Relaxed structures from a DFT study of a vacancy of Mo in free-standing monolayer 2H-MoTe2

They can include metastable forms and reference structures, such as a clean host or a free molecule. Learned potentials proposed many of the starting structures, and made any amorphous part.

A slab (Mo35Te72, charge +1, net moment 1 μB), relaxed in HSE06:
107
Lattice="21.0747 0 0 -10.5374 18.2512 0 0 0 20" pbc="T T F"
Te -1.752 5.123 8.149
Te 1.756 5.126 8.147
Te -6.98 14.172 8.149
Te 6.978 14.168 8.144
Te -5.227 17.208 8.148
Te 5.225 17.207 8.143
Te 3.533 2.039 8.207
Te 7.034 2.017 8.225
Te 10.538 2.03 8.201
Te 14.042 2.016 8.224
Te 17.545 2.04 8.204
Te 5.265 5.084 8.221
Te 8.781 5.068 8.216
Te 12.295 5.068 8.215
Te 15.812 5.084 8.221
Te -3.517 8.125 8.21
Te 0 8.115 8.237
Te 3.518 8.126 8.211
Te 7.028 8.108 8.202
Te 10.538 8.109 8.214
Te 14.048 8.108 8.202
Te -5.26 11.143 8.209
Te 5.259 11.141 8.207
Te 8.766 11.147 8.224
Te 12.309 11.147 8.223
Te -1.751 11.158 8.204
Te 1.75 11.158 8.203
Te -3.514 14.196 8.24
Te -0.001 14.191 8.203
Te 3.513 14.195 8.241
Te 10.54 14.167 8.2
Te -1.744 17.236 8.21
Te 1.742 17.236 8.209
Te 0.006 1.968 8.498
Te -8.836 17.268 8.492
Te 8.84 17.265 8.514
Mo 3.719 0.011 10.002
Mo 10.537 0.014 10.001
Mo 17.345 0.014 10
Mo 8.794 3.034 10.001
Mo 12.283 3.033 10.001
Mo 15.8 3.049 10
Mo 5.277 3.052 10.002
Mo 1.871 3.221 10.002
Mo 19.209 3.214 10
Mo 0.001 6.042 10.001
Mo -3.479 6.101 10.001
Mo 3.482 6.102 10.002
Mo 7.024 6.095 10.001
Mo 10.538 6.082 10.001
Mo 14.052 6.095 10.001
Mo -1.771 9.142 10.001
Mo 1.771 9.143 10.001
Mo 5.281 9.12 10.001
Mo 8.771 9.116 10.001
Mo 12.304 9.116 10.001
Mo 15.795 9.12 10.001
Mo -3.508 12.146 10.002
Mo 3.508 12.143 10.001
Mo -6.993 12.187 10.001
Mo 0 12.17 10.001
Mo 6.99 12.187 10.001
Mo 10.539 12.156 10
Mo 8.69 15.004 10
Mo 12.38 15.021 10.001
Mo -5.313 15.234 10.002
Mo -1.734 15.216 10.002
Mo 1.733 15.217 10.001
Mo 5.316 15.235 10
Mo -3.517 18.212 10.002
Mo 3.517 18.209 10
Te 0.005 1.966 11.503
Te -8.837 17.268 11.511
Te 8.839 17.265 11.486
Te 3.533 2.039 11.797
Te 7.034 2.017 11.779
Te 10.538 2.03 11.801
Te 14.043 2.016 11.777
Te 17.545 2.039 11.796
Te 5.265 5.085 11.782
Te 8.782 5.068 11.787
Te 12.295 5.068 11.787
Te 15.812 5.083 11.78
Te -3.517 8.125 11.793
Te 0 8.115 11.766
Te 3.518 8.126 11.792
Te 7.028 8.109 11.8
Te 10.538 8.109 11.788
Te 14.048 8.108 11.8
Te -5.261 11.143 11.794
Te 5.259 11.142 11.794
Te 8.766 11.148 11.777
Te 12.308 11.147 11.779
Te -1.751 11.158 11.798
Te 1.751 11.158 11.799
Te -3.513 14.196 11.764
Te 0 14.191 11.8
Te 3.513 14.196 11.76
Te 10.539 14.166 11.801
Te -1.743 17.236 11.793
Te 1.743 17.236 11.793
Te -1.752 5.122 11.853
Te 1.755 5.126 11.856
Te -6.981 14.172 11.853
Te 6.978 14.169 11.857
Te -5.227 17.209 11.856
Te 5.226 17.207 11.857

A slab (Mo35Te72, net moment 4 μB), relaxed in HSE06:
107
Lattice="21.0747 0 0 -10.5374 18.2512 0 0 0 20" pbc="T T F"
Te 1.762 5.14 8.125
Te -5.205 17.207 8.126
Te 7.043 2.021 8.213
Te 10.549 2.031 8.203
Te 14.057 2.018 8.229
Te 17.574 2.004 8.209
Te -1.726 5.059 8.196
Te 5.272 5.088 8.213
Te 8.786 5.073 8.225
Te 12.303 5.072 8.212
Te 15.822 5.067 8.215
Te -3.513 8.105 8.213
Te -0.004 8.113 8.224
Te 3.518 8.123 8.221
Te 7.033 8.12 8.203
Te 10.544 8.119 8.213
Te 14.051 8.112 8.213
Te 5.253 11.143 8.204
Te -5.275 11.156 8.214
Te -1.76 11.151 8.21
Te 1.744 11.15 8.203
Te 8.776 11.164 8.229
Te 12.299 11.17 8.215
Te -7.018 14.227 8.195
Te -3.513 14.19 8.224
Te -0.008 14.186 8.204
Te 3.49 14.182 8.228
Te 6.965 14.161 8.171
Te 10.522 14.218 8.21
Te -1.744 17.236 8.221
Te 1.74 17.229 8.204
Te 5.211 17.202 8.172
Te 3.53 2.038 8.268
Te 8.706 17.192 8.325
Te 0.095 1.913 8.386
Te -8.835 17.377 8.387
Mo 10.55 0.011 10
Mo 8.8 3.027 10
Mo 12.293 3.043 10
Mo 15.83 3.04 10
Mo -1.763 3.067 10
Mo 5.322 3.073 10
Mo 1.799 3.26 10
Mo -3.488 6.074 10
Mo 0.03 6.066 10
Mo 3.49 6.088 10
Mo 7.021 6.108 10
Mo 10.553 6.093 10
Mo 14.061 6.082 10
Mo -1.767 9.128 10
Mo 1.754 9.139 10
Mo 5.285 9.13 10
Mo 8.781 9.124 10
Mo 12.299 9.137 10
Mo 15.804 9.124 10
Mo 3.498 12.142 10
Mo -7.021 12.194 10
Mo -3.516 12.156 10
Mo -0.002 12.165 10
Mo 6.984 12.172 10
Mo 10.547 12.188 10
Mo 8.687 15.087 10
Mo -8.761 15.189 10
Mo -5.269 15.243 10
Mo -1.745 15.201 10
Mo 1.728 15.209 10
Mo 5.266 15.206 10
Mo -6.815 18.18 10
Mo -3.519 18.229 10
Mo 3.496 18.213 10
Mo 6.876 18.233 10
Te 0.095 1.913 11.614
Te -8.835 17.377 11.613
Te 3.53 2.038 11.733
Te 8.706 17.192 11.675
Te 7.043 2.021 11.787
Te 10.549 2.031 11.797
Te 14.057 2.018 11.771
Te 17.575 2.004 11.79
Te -1.726 5.059 11.804
Te 5.272 5.088 11.787
Te 8.786 5.073 11.775
Te 12.303 5.071 11.788
Te 15.822 5.066 11.785
Te -3.513 8.105 11.787
Te -0.004 8.113 11.776
Te 3.517 8.123 11.78
Te 7.033 8.12 11.797
Te 10.544 8.119 11.788
Te 14.051 8.112 11.787
Te 5.253 11.143 11.797
Te -5.275 11.155 11.787
Te -1.76 11.151 11.79
Te 1.744 11.15 11.797
Te 8.776 11.164 11.772
Te 12.299 11.169 11.785
Te -7.018 14.227 11.806
Te -3.513 14.19 11.777
Te -0.008 14.186 11.797
Te 3.49 14.182 11.773
Te 6.965 14.161 11.83
Te 10.522 14.218 11.79
Te -1.743 17.236 11.78
Te 1.74 17.229 11.797
Te 5.211 17.202 11.828
Te 1.762 5.14 11.875
Te -5.205 17.207 11.874

A slab (Mo35Te72, net moment 2 μB), relaxed in HSE06:
107
Lattice="21.0747 0 0 -10.5374 18.2512 0 0 0 20" pbc="T T F"
Te 6.927 14.144 8.109
Te -6.966 14.18 8.141
Te 5.198 17.189 8.13
Te 3.552 2.047 8.199
Te 7.04 2.023 8.223
Te 10.541 2.032 8.205
Te 14.05 2.011 8.224
Te 17.574 2.037 8.222
Te -1.743 5.119 8.155
Te 1.761 5.13 8.158
Te 5.267 5.088 8.226
Te 8.784 5.074 8.213
Te 12.298 5.07 8.217
Te 15.813 5.075 8.222
Te -3.517 8.118 8.212
Te -0.001 8.12 8.231
Te 3.512 8.128 8.203
Te 7.027 8.115 8.204
Te 10.537 8.122 8.221
Te 14.047 8.112 8.201
Te -5.267 11.148 8.219
Te 5.245 11.132 8.21
Te -1.756 11.154 8.202
Te 1.741 11.153 8.201
Te 8.76 11.165 8.225
Te 12.3 11.161 8.217
Te -3.5 14.192 8.225
Te -0.007 14.185 8.203
Te 3.489 14.185 8.238
Te -5.219 17.214 8.172
Te -1.741 17.234 8.206
Te 1.734 17.233 8.208
Te 10.551 14.212 8.253
Te -8.82 17.3 8.426
Te 0.039 1.965 8.458
Te 8.829 17.239 8.578
Mo 3.683 0.022 10
Mo 10.536 0.009 10
Mo 8.799 3.044 10
Mo 12.293 3.033 10
Mo 15.803 3.042 9.999
Mo 5.288 3.053 10
Mo -1.795 3.194 9.999
Mo 1.881 3.206 10
Mo -3.478 6.089 9.999
Mo -0.008 6.063 10
Mo 3.485 6.122 10
Mo 7.033 6.102 10
Mo 10.54 6.086 10
Mo 14.054 6.097 10
Mo -1.77 9.142 9.999
Mo 1.768 9.143 10
Mo 5.269 9.115 10
Mo 8.764 9.133 10.001
Mo 12.31 9.13 10
Mo 15.794 9.114 9.999
Mo 3.492 12.137 10.001
Mo -7.011 12.199 10
Mo -3.501 12.154 10
Mo -0.005 12.164 10
Mo 6.969 12.187 10.001
Mo 10.537 12.151 10.001
Mo 8.576 14.961 9.999
Mo -8.623 15.117 9.999
Mo -5.279 15.205 10
Mo -1.737 15.211 10
Mo 1.721 15.213 10
Mo 5.285 15.216 10
Mo -3.491 18.221 10
Mo 3.507 18.204 10
Mo 6.756 18.233 9.998
Te 8.827 17.239 11.421
Te 0.038 1.966 11.543
Te -8.821 17.3 11.572
Te 10.551 14.213 11.746
Te 3.553 2.047 11.801
Te 7.04 2.023 11.777
Te 10.541 2.032 11.794
Te 14.05 2.011 11.776
Te 17.574 2.035 11.775
Te -1.743 5.118 11.844
Te 1.76 5.131 11.842
Te 5.267 5.088 11.773
Te 8.784 5.074 11.786
Te 12.298 5.07 11.783
Te 15.814 5.075 11.777
Te -3.517 8.118 11.787
Te -0.002 8.12 11.768
Te 3.512 8.128 11.797
Te 7.026 8.114 11.797
Te 10.537 8.121 11.78
Te 14.048 8.112 11.798
Te -5.267 11.148 11.781
Te 5.245 11.132 11.792
Te -1.756 11.154 11.797
Te 1.741 11.153 11.799
Te 8.76 11.165 11.777
Te 12.3 11.161 11.783
Te -3.501 14.191 11.774
Te -0.007 14.185 11.797
Te 3.49 14.185 11.762
Te -5.219 17.214 11.829
Te -1.741 17.233 11.794
Te 1.734 17.233 11.792
Te 6.928 14.145 11.891
Te -6.967 14.181 11.858
Te 5.199 17.19 11.868

A slab (Mo35Te72), relaxed in HSE06:
107
Lattice="21.0747 0 0 -10.5374 18.2512 0 0 0 20" pbc="T T F"
Te 6.939 14.148 8.116
Te 5.186 17.187 8.115
Te 3.545 2.047 8.211
Te 7.04 2.024 8.219
Te 10.542 2.032 8.202
Te 14.051 2.008 8.232
Te 17.574 2.044 8.225
Te -1.743 5.121 8.168
Te 1.763 5.133 8.16
Te 5.272 5.086 8.219
Te 8.786 5.073 8.216
Te 12.301 5.069 8.215
Te 15.814 5.078 8.216
Te -3.513 8.121 8.211
Te 0.001 8.126 8.222
Te 3.515 8.126 8.211
Te 7.03 8.113 8.202
Te 10.54 8.118 8.215
Te 14.052 8.112 8.206
Te -5.26 11.147 8.21
Te 5.248 11.132 8.202
Te -1.752 11.156 8.207
Te 1.745 11.153 8.199
Te 8.764 11.164 8.233
Te 12.306 11.155 8.216
Te -6.974 14.181 8.168
Te -3.499 14.189 8.221
Te -0.005 14.186 8.199
Te 3.497 14.186 8.248
Te 10.556 14.193 8.223
Te -5.209 17.213 8.159
Te -1.741 17.233 8.211
Te 1.729 17.232 8.202
Te 0.043 1.982 8.411
Te -8.797 17.297 8.406
Te 8.82 17.258 8.622
Mo 3.695 0.003 9.998
Mo 10.538 0.012 9.999
Mo 8.798 3.038 9.999
Mo 12.287 3.035 9.999
Mo 5.294 3.058 9.999
Mo 15.808 3.054 10
Mo -1.768 3.175 10
Mo 1.849 3.198 10
Mo -3.488 6.096 10
Mo 0.003 6.084 10
Mo 3.496 6.108 9.999
Mo 7.029 6.1 9.999
Mo 10.545 6.089 9.999
Mo 14.058 6.093 9.999
Mo -1.762 9.138 9.999
Mo 1.76 9.145 9.999
Mo 5.279 9.121 9.999
Mo 8.771 9.122 9.999
Mo 12.305 9.127 9.999
Mo 15.803 9.124 9.999
Mo 3.499 12.127 10
Mo -7 12.18 9.999
Mo -3.505 12.155 9.999
Mo 0.003 12.17 9.999
Mo 6.962 12.187 10
Mo 10.551 12.162 9.999
Mo 8.616 14.936 10
Mo -8.676 15.132 9.998
Mo -5.266 15.214 9.998
Mo -1.737 15.204 9.999
Mo 1.715 15.219 9.999
Mo 5.302 15.229 10
Mo -3.498 18.225 9.999
Mo 3.5 18.189 10
Mo 6.707 18.242 10
Te 8.817 17.257 11.381
Te 0.042 1.985 11.593
Te -8.799 17.299 11.586
Te 3.546 2.046 11.787
Te 7.04 2.024 11.779
Te 10.541 2.032 11.796
Te 14.051 2.009 11.767
Te 17.573 2.045 11.775
Te -1.743 5.122 11.832
Te 1.764 5.133 11.84
Te 5.272 5.085 11.78
Te 8.787 5.073 11.782
Te 12.301 5.069 11.783
Te 15.814 5.078 11.783
Te -3.514 8.121 11.788
Te 0.001 8.126 11.778
Te 3.516 8.126 11.787
Te 7.03 8.113 11.796
Te 10.54 8.118 11.784
Te 14.052 8.112 11.793
Te -5.26 11.148 11.788
Te 5.248 11.132 11.797
Te -1.752 11.156 11.792
Te 1.745 11.154 11.8
Te 8.765 11.164 11.766
Te 12.307 11.155 11.782
Te -6.974 14.181 11.828
Te -3.5 14.189 11.776
Te -0.006 14.187 11.8
Te 3.496 14.186 11.751
Te 10.557 14.193 11.776
Te -5.209 17.213 11.838
Te -1.742 17.233 11.787
Te 1.728 17.232 11.796
Te 6.938 14.148 11.883
Te 5.185 17.186 11.885

A slab (Mo35Te72, charge -1, net moment 1 μB), relaxed in r2SCAN+rVV10:
107
Lattice="21.2375 0 0 -10.6187 18.3922 0 0 0 20" pbc="T T F"
Te 3.657 2.114 8.147
Te 10.656 2.047 8.207
Te 14.193 2.027 8.208
Te 17.766 1.966 8.23
Te 7.135 2.06 8.213
Te -1.709 5.041 8.193
Te 1.811 5.103 8.185
Te 8.891 5.13 8.203
Te 12.429 5.113 8.209
Te 15.975 5.08 8.212
Te 5.353 5.151 8.215
Te -3.529 8.149 8.216
Te 0.004 8.147 8.218
Te 3.543 8.178 8.198
Te 7.101 8.201 8.208
Te 10.646 8.197 8.209
Te 14.177 8.18 8.204
Te -1.793 11.233 8.203
Te 1.74 11.225 8.203
Te 5.279 11.225 8.198
Te -5.331 11.265 8.215
Te 8.852 11.266 8.21
Te 12.39 11.281 8.211
Te -3.576 14.329 8.22
Te -0.034 14.293 8.203
Te 3.488 14.276 8.2
Te 7.005 14.257 8.19
Te -7.132 14.4 8.203
Te 10.582 14.369 8.212
Te 5.236 17.324 8.187
Te 8.688 17.259 8.151
Te -5.322 17.416 8.191
Te -1.775 17.374 8.199
Te 1.741 17.352 8.199
Te 0.16 1.859 8.324
Te -8.99 17.617 8.334
Mo 7.094 0.002 9.999
Mo 3.629 0.166 10.002
Mo -1.669 3.016 9.999
Mo 15.977 3.034 9.998
Mo 1.969 3.095 9.999
Mo 5.372 3.1 10
Mo 8.902 3.089 9.999
Mo 12.43 3.064 9.998
Mo -3.483 6.086 9.999
Mo 0.031 6.082 9.999
Mo 10.658 6.148 9.999
Mo 14.201 6.132 9.999
Mo 3.552 6.155 10
Mo 7.129 6.163 9.999
Mo -5.305 9.201 9.999
Mo -1.771 9.19 9.999
Mo 1.774 9.188 9.999
Mo 5.305 9.196 9.999
Mo 8.872 9.221 9.999
Mo 12.414 9.221 9.999
Mo -0.028 12.25 9.999
Mo 3.506 12.24 9.999
Mo 7.035 12.232 9.999
Mo -7.096 12.329 10
Mo -3.554 12.27 10
Mo 10.62 12.307 9.999
Mo -1.785 15.338 9.999
Mo 1.732 15.309 9.999
Mo 5.247 15.291 9.998
Mo 8.747 15.261 9.996
Mo -8.893 15.432 10.001
Mo -5.353 15.384 10.001
Mo 6.992 18.292 9.998
Mo -0.007 18.389 9.998
Mo 3.499 18.366 9.998
Te 0.162 1.864 11.677
Te -8.988 17.616 11.672
Te 10.656 2.047 11.79
Te 14.193 2.026 11.789
Te 17.765 1.966 11.767
Te 7.136 2.06 11.785
Te -1.709 5.041 11.806
Te 1.81 5.102 11.814
Te 8.891 5.13 11.795
Te 12.429 5.113 11.788
Te 15.975 5.08 11.786
Te 5.353 5.151 11.784
Te -3.529 8.149 11.783
Te 0.003 8.147 11.78
Te 3.543 8.179 11.801
Te 7.101 8.201 11.791
Te 10.646 8.197 11.79
Te 14.177 8.18 11.794
Te -1.793 11.232 11.796
Te 1.74 11.225 11.795
Te 5.279 11.226 11.801
Te -5.331 11.264 11.784
Te 8.851 11.266 11.788
Te 12.389 11.281 11.788
Te -3.575 14.329 11.78
Te -0.034 14.293 11.794
Te 3.489 14.276 11.796
Te 7.006 14.259 11.806
Te -7.132 14.399 11.799
Te 10.58 14.369 11.787
Te 5.236 17.324 11.808
Te 8.694 17.263 11.835
Te -5.319 17.416 11.809
Te -1.774 17.374 11.799
Te 1.742 17.352 11.798
Te 3.657 2.116 11.853

A slab (Mo35Te72, charge -1, net moment 3 μB), relaxed in r2SCAN+rVV10:
107
Lattice="21.2375 0 0 -10.6187 18.3922 0 0 0 20" pbc="T T F"
Te -7.031 14.29 8.12
Te 7.004 14.253 8.133
Te 7.082 2.034 8.223
Te 10.633 2.042 8.207
Te 14.185 2.028 8.217
Te 17.747 2.031 8.217
Te 3.549 2.067 8.198
Te 5.31 5.126 8.216
Te 8.857 5.106 8.209
Te 12.404 5.102 8.212
Te 15.951 5.104 8.218
Te -1.754 5.158 8.176
Te 1.781 5.181 8.167
Te -3.536 8.188 8.205
Te 0.001 8.199 8.217
Te 3.542 8.199 8.198
Te 7.082 8.175 8.204
Te 10.626 8.176 8.216
Te 14.166 8.169 8.202
Te -5.307 11.238 8.212
Te 1.758 11.249 8.201
Te 5.293 11.229 8.208
Te 8.838 11.238 8.209
Te 12.399 11.247 8.215
Te -1.77 11.251 8.198
Te -3.539 14.313 8.228
Te -0.004 14.305 8.201
Te 3.519 14.297 8.215
Te 5.296 17.333 8.182
Te -5.3 17.353 8.166
Te -1.762 17.372 8.203
Te 1.767 17.367 8.206
Te 0.046 2.07 8.339
Te 10.607 14.318 8.252
Te 8.89 17.317 8.359
Te -8.995 17.43 8.474
Mo 3.675 0.033 9.999
Mo 10.622 0.001 10.002
Mo 5.312 3.079 10.001
Mo 8.866 3.061 10.001
Mo 12.406 3.054 10.002
Mo 15.961 3.054 10.002
Mo -1.772 3.176 10.002
Mo 1.854 3.217 10.001
Mo 0.008 6.147 10.002
Mo 7.09 6.14 10.001
Mo 10.629 6.124 10.002
Mo 14.173 6.133 10.002
Mo -3.513 6.154 10.002
Mo 3.53 6.179 10.001
Mo -1.776 9.222 10.002
Mo 1.779 9.22 10.002
Mo 5.31 9.192 10.001
Mo 8.841 9.197 10.001
Mo 12.411 9.196 10.001
Mo 15.927 9.192 10.001
Mo 10.612 12.237 10.001
Mo -7.06 12.3 10.001
Mo -3.532 12.253 10.001
Mo -0.007 12.267 10.002
Mo 3.522 12.251 10.002
Mo 7.049 12.263 10.001
Mo -8.697 15.183 9.999
Mo 8.668 15.184 10.001
Mo -5.348 15.332 10
Mo -1.751 15.338 10.001
Mo 1.751 15.327 10.002
Mo 5.312 15.294 10.002
Mo -3.542 18.354 10.001
Mo 3.543 18.362 10.002
Mo 6.992 18.367 10.002
Te -8.994 17.43 11.524
Te 8.891 17.317 11.643
Te 0.047 2.07 11.664
Te 10.608 14.319 11.749
Te 7.082 2.034 11.779
Te 10.632 2.042 11.797
Te 14.185 2.028 11.787
Te 17.748 2.031 11.787
Te 3.549 2.066 11.803
Te 5.31 5.125 11.786
Te 8.856 5.106 11.794
Te 12.404 5.102 11.792
Te 15.951 5.104 11.786
Te -1.754 5.158 11.828
Te 1.782 5.181 11.836
Te -3.536 8.189 11.799
Te 0.001 8.199 11.786
Te 3.542 8.199 11.805
Te 7.083 8.175 11.799
Te 10.626 8.176 11.786
Te 14.166 8.17 11.802
Te -5.307 11.239 11.79
Te 1.758 11.249 11.803
Te 5.294 11.229 11.795
Te 8.838 11.239 11.793
Te 12.399 11.248 11.786
Te -1.77 11.251 11.805
Te -3.54 14.314 11.774
Te -0.005 14.305 11.803
Te 3.519 14.297 11.789
Te 5.297 17.333 11.822
Te -5.301 17.353 11.834
Te -1.763 17.372 11.8
Te 1.767 17.367 11.798
Te -7.032 14.291 11.88
Te 7.005 14.253 11.87

A slab (Mo35Te72, charge -1, net moment 1 μB), relaxed in r2SCAN+rVV10:
107
Lattice="21.2375 0 0 -10.6187 18.3922 0 0 0 20" pbc="T T F"
Te 7.105 2.046 8.222
Te 10.637 2.047 8.203
Te 14.176 2.028 8.211
Te 17.74 2.01 8.227
Te 3.604 2.088 8.175
Te -1.729 5.102 8.169
Te 1.79 5.139 8.172
Te 5.328 5.141 8.213
Te 8.869 5.121 8.205
Te 12.412 5.111 8.212
Te 15.958 5.096 8.214
Te -3.533 8.165 8.212
Te 0.003 8.169 8.218
Te 3.542 8.187 8.197
Te 7.091 8.19 8.204
Te 10.633 8.193 8.212
Te 14.169 8.179 8.2
Te -5.314 11.247 8.212
Te -1.777 11.236 8.197
Te 1.75 11.234 8.2
Te 5.286 11.226 8.203
Te 8.841 11.26 8.211
Te 12.393 11.271 8.217
Te -7.058 14.335 8.152
Te -3.546 14.313 8.225
Te -0.016 14.294 8.198
Te 3.502 14.285 8.211
Te 6.994 14.26 8.153
Te 10.604 14.355 8.238
Te 5.239 17.322 8.157
Te -5.283 17.373 8.167
Te -1.762 17.37 8.196
Te 1.748 17.361 8.204
Te 8.784 17.323 8.324
Te 0.1 1.907 8.385
Te -8.914 17.505 8.402
Mo 10.612 0.003 9.999
Mo 3.709 0.092 9.999
Mo 15.947 3.049 9.999
Mo -1.737 3.124 9.998
Mo 5.336 3.097 9.999
Mo 8.883 3.078 9.999
Mo 12.407 3.058 9.999
Mo 1.901 3.161 9.998
Mo -3.491 6.112 9.999
Mo 0.016 6.108 9.999
Mo 10.637 6.142 9.999
Mo 14.185 6.14 9.999
Mo 3.536 6.165 9.999
Mo 7.105 6.154 9.999
Mo -1.771 9.204 9.999
Mo 1.778 9.202 9.999
Mo 5.307 9.193 9.999
Mo 8.853 9.215 10
Mo 12.412 9.211 10
Mo 15.927 9.193 10
Mo 3.513 12.24 10
Mo -7.067 12.316 10
Mo -3.536 12.252 10
Mo -0.016 12.256 9.999
Mo 7.036 12.26 10
Mo 10.61 12.279 10
Mo 8.688 15.218 10.001
Mo -8.756 15.283 10
Mo -1.757 15.336 9.999
Mo 1.737 15.316 9.999
Mo 5.278 15.305 10
Mo -5.339 15.353 10
Mo 6.916 18.327 10
Mo -3.524 18.362 9.999
Mo 3.522 18.359 9.999
Te 0.099 1.907 11.613
Te -8.916 17.507 11.596
Te 8.781 17.323 11.68
Te 7.105 2.046 11.776
Te 10.637 2.048 11.796
Te 14.176 2.028 11.787
Te 17.74 2.011 11.771
Te 3.603 2.089 11.823
Te -1.729 5.102 11.829
Te 1.79 5.138 11.826
Te 5.328 5.141 11.785
Te 8.869 5.121 11.793
Te 12.412 5.111 11.786
Te 15.958 5.096 11.784
Te -3.532 8.164 11.787
Te 0.003 8.169 11.781
Te 3.541 8.186 11.802
Te 7.091 8.19 11.795
Te 10.633 8.192 11.787
Te 14.169 8.178 11.799
Te -5.314 11.247 11.787
Te -1.777 11.236 11.801
Te 1.75 11.234 11.799
Te 5.286 11.225 11.797
Te 8.841 11.26 11.789
Te 12.394 11.271 11.783
Te -7.058 14.335 11.848
Te -3.546 14.314 11.774
Te -0.016 14.294 11.801
Te 3.502 14.285 11.788
Te 6.994 14.259 11.847
Te 10.604 14.355 11.763
Te 5.238 17.322 11.842
Te -5.283 17.373 11.832
Te -1.762 17.37 11.802
Te 1.748 17.361 11.794

A slab (Mo35Te72, charge -1, net moment 5 μB), relaxed in r2SCAN+rVV10:
107
Lattice="21.2375 0 0 -10.6187 18.3922 0 0 0 20" pbc="T T F"
Te 3.523 2.037 8.214
Te 7.076 2.037 8.21
Te 10.62 2.044 8.205
Te 14.165 2.036 8.214
Te 17.715 2.034 8.218
Te -1.764 5.142 8.177
Te 1.765 5.146 8.173
Te 5.301 5.112 8.21
Te 8.847 5.109 8.208
Te 12.392 5.107 8.209
Te 15.938 5.109 8.214
Te -3.539 8.183 8.204
Te 0.001 8.186 8.214
Te 3.541 8.186 8.203
Te 7.081 8.177 8.204
Te 10.62 8.178 8.209
Te 14.159 8.174 8.205
Te -5.301 11.236 8.204
Te -1.765 11.243 8.201
Te 1.767 11.245 8.201
Te 5.304 11.239 8.204
Te 8.846 11.25 8.213
Te 12.394 11.248 8.212
Te -7.048 14.295 8.175
Te -3.53 14.301 8.213
Te 0.001 14.302 8.202
Te 3.533 14.303 8.215
Te 7.051 14.297 8.179
Te 10.618 14.325 8.216
Te -5.281 17.351 8.173
Te -1.761 17.368 8.203
Te 1.765 17.367 8.205
Te 5.287 17.351 8.18
Te 0 2.028 8.294
Te -8.86 17.378 8.288
Te 8.867 17.382 8.3
Mo 10.62 0.002 10
Mo 5.305 3.065 9.997
Mo 8.851 3.062 9.999
Mo 12.388 3.061 10.001
Mo 15.934 3.063 10.002
Mo -1.796 3.159 10.002
Mo 1.797 3.164 9.997
Mo -3.524 6.149 10.001
Mo 0.002 6.134 9.999
Mo 7.076 6.136 9.999
Mo 10.619 6.131 10
Mo 14.162 6.134 10.001
Mo 3.526 6.15 9.998
Mo -5.309 9.196 10
Mo -1.774 9.209 10
Mo 1.776 9.21 10
Mo 5.312 9.199 10
Mo 8.846 9.199 10
Mo 12.394 9.197 10
Mo -7.057 12.267 9.999
Mo -3.531 12.252 9.999
Mo 0 12.263 10
Mo 3.533 12.254 10.001
Mo 7.059 12.267 10.002
Mo 10.621 12.269 10.001
Mo -8.782 15.259 9.999
Mo -5.307 15.329 9.998
Mo -1.757 15.327 9.999
Mo 1.758 15.326 10.001
Mo 5.31 15.328 10.003
Mo 8.785 15.259 10.004
Mo -6.983 18.369 9.996
Mo -3.531 18.373 9.998
Mo 3.534 18.372 10.003
Mo 6.987 18.372 10.005
Te 0.004 2.029 11.705
Te -8.865 17.384 11.702
Te 8.862 17.378 11.713
Te 3.523 2.036 11.78
Te 7.074 2.037 11.786
Te 10.618 2.044 11.795
Te 14.163 2.037 11.79
Te 17.716 2.037 11.788
Te -1.762 5.144 11.824
Te 1.766 5.145 11.824
Te 5.3 5.111 11.786
Te 8.846 5.108 11.79
Te 12.392 5.108 11.791
Te 15.938 5.111 11.789
Te -3.539 8.184 11.797
Te 0.001 8.186 11.785
Te 3.541 8.185 11.795
Te 7.08 8.176 11.795
Te 10.62 8.178 11.791
Te 14.159 8.175 11.795
Te -5.302 11.237 11.795
Te -1.766 11.243 11.799
Te 1.766 11.244 11.799
Te 5.303 11.238 11.797
Te 8.847 11.249 11.788
Te 12.396 11.248 11.788
Te -7.047 14.296 11.823
Te -3.531 14.302 11.785
Te -0.001 14.302 11.799
Te 3.532 14.302 11.788
Te 7.05 14.295 11.826
Te 10.623 14.324 11.786
Te -5.283 17.352 11.822
Te -1.763 17.368 11.796
Te 1.763 17.367 11.797
Te 5.285 17.35 11.827
